Relaxed structures: Fm-3m MnS(100) on Fm-3m SrCl2(111)

5 cells of MnS(100) on 6 of SrCl2(111), with [010] along [10-1]; the film is strained by −0.5% and −4.3% in the plane and +1.7% along its normal. The learned potential PET-MAD placed the film on the substrate, for up to three pairs of terminations. DFT then relaxed up to 6 Å on each side of the interface, with the rest of the substrate held and the rest of the film rigid, and the same atoms of each slab alone.

The interface (60 Cl, 70 Mn, 70 S and 30 Sr atoms), relaxed in r2SCAN+rVV10:
230
Lattice="-9.846 0 0 2.4615 -12.7903 0 0 0 50.4" pbc="T T F"
Cl -4.921 -11.366 6.751
Cl 0.002 -11.366 6.751
Cl -7.383 -7.103 6.751
Cl -2.46 -7.103 6.751
Cl -4.921 -2.839 6.751
Cl 0.002 -2.839 6.751
Sr -7.387 -9.951 7.853
Sr -2.464 -9.951 7.853
Sr -4.925 -5.687 7.853
Sr -0.002 -5.687 7.853
Sr -7.387 -1.424 7.853
Sr -2.464 -1.424 7.853
Cl -4.922 -8.526 8.853
Cl 0.001 -8.526 8.853
Cl -7.384 -4.263 8.853
Cl -2.461 -4.263 8.853
Cl -4.922 0.001 8.853
Cl 0.001 0.001 8.853
Cl -7.386 -9.949 10.851
Cl -2.463 -9.949 10.851
Cl -4.925 -5.685 10.851
Cl -0.002 -5.685 10.851
Cl -7.386 -1.422 10.851
Cl -2.463 -1.422 10.851
Sr -4.923 -8.527 11.851
Sr 0 -8.527 11.851
Sr -7.385 -4.263 11.851
Sr -2.462 -4.263 11.851
Sr -4.923 0 11.851
Sr 0 0 11.851
Cl -4.923 -11.369 12.855
Cl 0 -11.369 12.855
Cl -7.385 -7.106 12.855
Cl -2.462 -7.106 12.855
Cl -4.923 -2.842 12.855
Cl 0 -2.842 12.855
Cl -4.923 -8.527 14.865
Cl 0 -8.527 14.865
Cl -7.385 -4.263 14.865
Cl -2.462 -4.263 14.865
Cl -4.923 0 14.865
Cl 0 0 14.865
Sr -4.923 -11.369 15.87
Sr 0 -11.369 15.87
Sr -7.385 -7.106 15.87
Sr -2.462 -7.106 15.87
Sr -4.923 -2.842 15.87
Sr 0 -2.842 15.87
Cl -7.385 -9.948 16.875
Cl -2.462 -9.948 16.875
Cl -4.923 -5.685 16.875
Cl 0 -5.685 16.875
Cl -7.385 -1.421 16.875
Cl -2.462 -1.421 16.875
Cl -4.923 -11.369 18.885
Cl 0 -11.369 18.885
Cl -7.385 -7.106 18.885
Cl -2.462 -7.106 18.885
Cl -4.923 -2.842 18.885
Cl 0 -2.842 18.885
Sr -7.385 -9.948 19.89
Sr -2.462 -9.948 19.89
Sr -4.923 -5.685 19.89
Sr 0 -5.685 19.89
Sr -7.385 -1.421 19.89
Sr -2.462 -1.421 19.89
Cl -4.933 -8.529 20.878
Cl -0.009 -8.529 20.878
Cl -7.393 -4.258 20.938
Cl -2.469 -4.259 20.937
Cl -4.926 -0.009 20.855
Cl -0.002 -0.01 20.856
Cl -7.419 -9.985 22.843
Cl -2.497 -9.983 22.844
Cl -4.948 -5.756 22.917
Cl -0.024 -5.76 22.919
Cl -7.396 -1.316 22.892
Cl -2.474 -1.317 22.89
Sr -2.479 -12.759 23.84
Sr 2.444 -12.762 23.84
Sr -0.043 -8.551 23.883
Sr -4.968 -8.549 23.88
Sr -7.404 -4.304 23.917
Sr -2.478 -4.307 23.915
Cl -4.93 -2.845 24.632
Cl -0.011 -2.844 24.648
Cl -7.433 -7.295 24.933
Cl -2.511 -7.294 24.932
Cl -0.047 -11.25 24.986
Cl -4.971 -11.245 24.983
S -5.047 -7.958 27.561
S -0.124 -7.958 27.559
S -7.534 -5.288 27.623
S -2.61 -5.288 27.626
S -7.519 -10.563 27.661
Mn -5.075 -10.613 27.704
S -2.598 -10.562 27.659
Mn -0.151 -10.612 27.705
Mn -7.511 -7.951 27.665
Mn -2.588 -7.951 27.665
S -7.546 -0.38 27.761
S -2.623 -0.379 27.762
S -5.088 -2.845 27.92
S -0.166 -2.846 27.916
Mn -5.083 -5.431 27.96
Mn -0.16 -5.431 27.96
Mn -7.57 -2.858 28.061
Mn -2.647 -2.858 28.06
Mn -5.107 -0.342 28.055
Mn -0.183 -0.341 28.054
Mn -5.023 -7.969 30.244
Mn -0.1 -7.969 30.247
S -5.013 -10.49 30.348
S -0.091 -10.489 30.349
Mn -7.471 -10.43 30.254
Mn -2.547 -10.431 30.253
S -7.484 -7.905 30.298
S -2.56 -7.906 30.298
Mn -7.462 -5.359 30.294
Mn -2.539 -5.36 30.291
S -5.016 -5.42 30.416
S -0.092 -5.421 30.415
Mn -5.019 -2.801 30.405
Mn -0.096 -2.801 30.405
Mn -7.471 -0.235 30.35
Mn -2.548 -0.235 30.352
S -7.486 -2.827 30.504
S -2.564 -2.828 30.505
S -5.019 -0.226 30.478
S -0.094 -0.225 30.478
S -7.506 -10.513 33.012
Mn -5.044 -10.513 33.012
S -2.583 -10.513 33.012
Mn -0.121 -10.513 33.012
Mn -7.506 -7.955 33.012
S -5.044 -7.955 33.012
Mn -2.583 -7.955 33.012
S -0.121 -7.955 33.012
S -7.506 -5.397 33.012
Mn -5.044 -5.397 33.012
S -2.583 -5.397 33.012
Mn -0.121 -5.397 33.012
Mn -7.506 -2.839 33.012
S -5.044 -2.839 33.012
Mn -2.583 -2.839 33.012
S -0.121 -2.839 33.012
S -7.506 -0.281 33.012
Mn -5.044 -0.281 33.012
S -2.583 -0.281 33.012
Mn -0.121 -0.281 33.012
Mn -7.495 -10.502 35.628
S -5.034 -10.502 35.628
Mn -2.572 -10.502 35.628
S -0.111 -10.502 35.628
S -7.495 -7.944 35.628
Mn -5.034 -7.944 35.628
S -2.572 -7.944 35.628
Mn -0.111 -7.944 35.628
Mn -7.495 -5.386 35.628
S -5.034 -5.386 35.628
Mn -2.572 -5.386 35.628
S -0.111 -5.386 35.628
S -7.495 -2.828 35.628
Mn -5.034 -2.828 35.628
S -2.572 -2.828 35.628
Mn -0.111 -2.828 35.628
Mn -7.495 -0.27 35.628
S -5.034 -0.27 35.628
Mn -2.572 -0.27 35.628
S -0.111 -0.27 35.628
S -7.485 -10.491 38.244
Mn -5.023 -10.491 38.244
S -2.562 -10.491 38.244
Mn -0.1 -10.491 38.244
Mn -7.485 -7.933 38.244
S -5.023 -7.933 38.244
Mn -2.562 -7.933 38.244
S -0.1 -7.933 38.244
S -7.485 -5.375 38.244
Mn -5.023 -5.375 38.244
S -2.562 -5.375 38.244
Mn -0.1 -5.375 38.244
Mn -7.485 -2.817 38.244
S -5.023 -2.817 38.244
Mn -2.562 -2.817 38.244
S -0.1 -2.817 38.244
S -7.485 -0.259 38.244
Mn -5.023 -0.259 38.244
S -2.562 -0.259 38.244
Mn -0.1 -0.259 38.244
S -5.025 -10.495 40.856
Mn -2.564 -10.494 40.95
S -0.102 -10.496 40.855
S -7.486 -7.937 40.856
Mn -5.025 -7.936 40.95
S -2.564 -7.938 40.855
Mn -7.487 -5.378 40.95
S -5.025 -5.38 40.855
S -0.102 -5.379 40.856
S -7.487 -2.822 40.855
S -2.563 -2.821 40.856
Mn -0.102 -2.82 40.95
S -5.025 -0.263 40.856
Mn -2.564 -0.262 40.95
S -0.102 -0.263 40.855
Mn -7.487 -10.495 40.952
Mn -0.103 -7.937 40.952
Mn -2.564 -5.379 40.952
Mn -5.026 -2.821 40.952
Mn -7.487 -0.263 40.952
Mn -5.027 -10.493 43.399
Mn -0.104 -10.493 43.398
Mn -7.488 -7.935 43.399
Mn -2.565 -7.936 43.398
Mn -5.027 -5.377 43.398
Mn -0.104 -5.377 43.399
Mn -7.488 -2.819 43.398
Mn -2.565 -2.819 43.399
Mn -5.027 -0.261 43.399
Mn -0.104 -0.261 43.398
S -7.486 -10.494 43.603
S -2.565 -10.496 43.603
S -5.026 -7.938 43.603
S -0.102 -7.936 43.603
S -7.488 -5.38 43.603
S -2.563 -5.378 43.603
S -5.025 -2.82 43.603
S -0.103 -2.822 43.603
S -7.486 -0.262 43.603
S -2.565 -0.264 43.603

The strained slab of Fm-3m MnS(100) alone (70 Mn and 70 S atoms), relaxed in r2SCAN+rVV10:
140
Lattice="-9.846 0 0 2.4615 -12.7903 0 0 0 30.24" pbc="T T F"
S -7.553 -10.525 7.167
S -2.63 -10.525 7.167
S -5.092 -7.967 7.167
S -0.169 -7.967 7.167
S -7.553 -5.409 7.167
S -2.63 -5.409 7.167
S -5.091 -2.851 7.167
S -0.168 -2.851 7.167
S -7.552 -0.292 7.167
S -2.629 -0.293 7.167
Mn -5.104 -10.545 7.401
Mn -0.181 -10.545 7.401
Mn -7.566 -7.987 7.401
Mn -2.643 -7.987 7.401
Mn -5.104 -5.429 7.401
Mn -0.181 -5.429 7.401
Mn -7.565 -2.871 7.401
Mn -2.642 -2.871 7.401
Mn -5.103 -0.313 7.401
Mn -0.18 -0.313 7.401
Mn -7.518 -10.495 9.784
Mn -2.595 -10.495 9.784
Mn -5.057 -7.937 9.785
Mn -0.134 -7.937 9.785
Mn -7.518 -5.379 9.785
Mn -2.595 -5.379 9.785
Mn -5.056 -2.821 9.784
Mn -0.133 -2.821 9.784
Mn -7.517 -0.263 9.785
Mn -2.594 -0.263 9.785
S -5.064 -10.505 9.901
S -0.141 -10.505 9.901
S -7.525 -7.947 9.901
S -2.602 -7.947 9.901
S -5.064 -5.389 9.901
S -0.141 -5.389 9.901
S -7.524 -2.831 9.901
S -2.601 -2.831 9.901
S -5.063 -0.273 9.901
S -0.14 -0.273 9.901
S -7.541 -10.517 12.505
Mn -5.08 -10.517 12.505
S -2.618 -10.517 12.505
Mn -0.157 -10.517 12.505
Mn -7.541 -7.958 12.505
S -5.08 -7.958 12.505
Mn -2.618 -7.958 12.505
S -0.157 -7.958 12.505
S -7.541 -5.4 12.505
Mn -5.08 -5.4 12.505
S -2.618 -5.4 12.505
Mn -0.157 -5.4 12.505
Mn -7.541 -2.842 12.505
S -5.08 -2.842 12.505
Mn -2.618 -2.842 12.505
S -0.157 -2.842 12.505
S -7.541 -0.284 12.505
Mn -5.08 -0.284 12.505
S -2.618 -0.284 12.505
Mn -0.157 -0.284 12.505
Mn -7.531 -10.506 15.121
S -5.069 -10.506 15.121
Mn -2.608 -10.506 15.121
S -0.146 -10.506 15.121
S -7.531 -7.948 15.121
Mn -5.069 -7.948 15.121
S -2.608 -7.948 15.121
Mn -0.146 -7.948 15.121
Mn -7.53 -5.389 15.121
S -5.069 -5.389 15.121
Mn -2.608 -5.389 15.121
S -0.146 -5.389 15.121
S -7.531 -2.831 15.121
Mn -5.069 -2.831 15.121
S -2.608 -2.831 15.121
Mn -0.146 -2.831 15.121
Mn -7.53 -0.273 15.121
S -5.069 -0.273 15.121
Mn -2.608 -0.273 15.121
S -0.146 -0.273 15.121
S -7.52 -10.495 17.737
Mn -5.058 -10.495 17.737
S -2.597 -10.495 17.737
Mn -0.135 -10.495 17.737
Mn -7.52 -7.937 17.737
S -5.059 -7.937 17.737
Mn -2.597 -7.937 17.737
S -0.136 -7.937 17.737
S -7.52 -5.378 17.737
Mn -5.058 -5.378 17.737
S -2.597 -5.378 17.737
Mn -0.136 -5.378 17.737
Mn -7.52 -2.82 17.737
S -5.059 -2.82 17.737
Mn -2.597 -2.82 17.737
S -0.136 -2.82 17.737
S -7.52 -0.262 17.737
Mn -5.059 -0.262 17.737
S -2.597 -0.262 17.737
Mn -0.136 -0.262 17.737
S -5.06 -10.499 20.349
S -0.138 -10.499 20.348
S -7.522 -7.941 20.349
S -2.599 -7.941 20.348
S -5.061 -5.383 20.348
S -0.137 -5.383 20.349
S -7.522 -2.825 20.348
S -2.599 -2.825 20.349
S -5.06 -0.267 20.349
S -0.138 -0.267 20.348
Mn -7.523 -10.498 20.445
Mn -2.599 -10.498 20.443
Mn -5.061 -7.94 20.443
Mn -0.138 -7.94 20.445
Mn -7.522 -5.382 20.443
Mn -2.6 -5.382 20.445
Mn -5.061 -2.824 20.445
Mn -0.137 -2.824 20.443
Mn -7.523 -0.266 20.445
Mn -2.599 -0.266 20.443
Mn -5.062 -10.497 22.893
Mn -0.139 -10.497 22.891
Mn -7.524 -7.939 22.893
Mn -2.601 -7.939 22.891
Mn -5.062 -5.381 22.891
Mn -0.139 -5.381 22.893
Mn -7.524 -2.823 22.891
Mn -2.601 -2.823 22.893
Mn -5.062 -0.265 22.893
Mn -0.139 -0.265 22.891
S -7.521 -10.498 23.096
S -2.6 -10.499 23.096
S -5.062 -7.941 23.096
S -0.137 -7.94 23.096
S -7.523 -5.383 23.096
S -2.598 -5.382 23.096
S -5.06 -2.824 23.096
S -0.139 -2.825 23.096
S -7.521 -0.266 23.096
S -2.6 -0.267 23.096
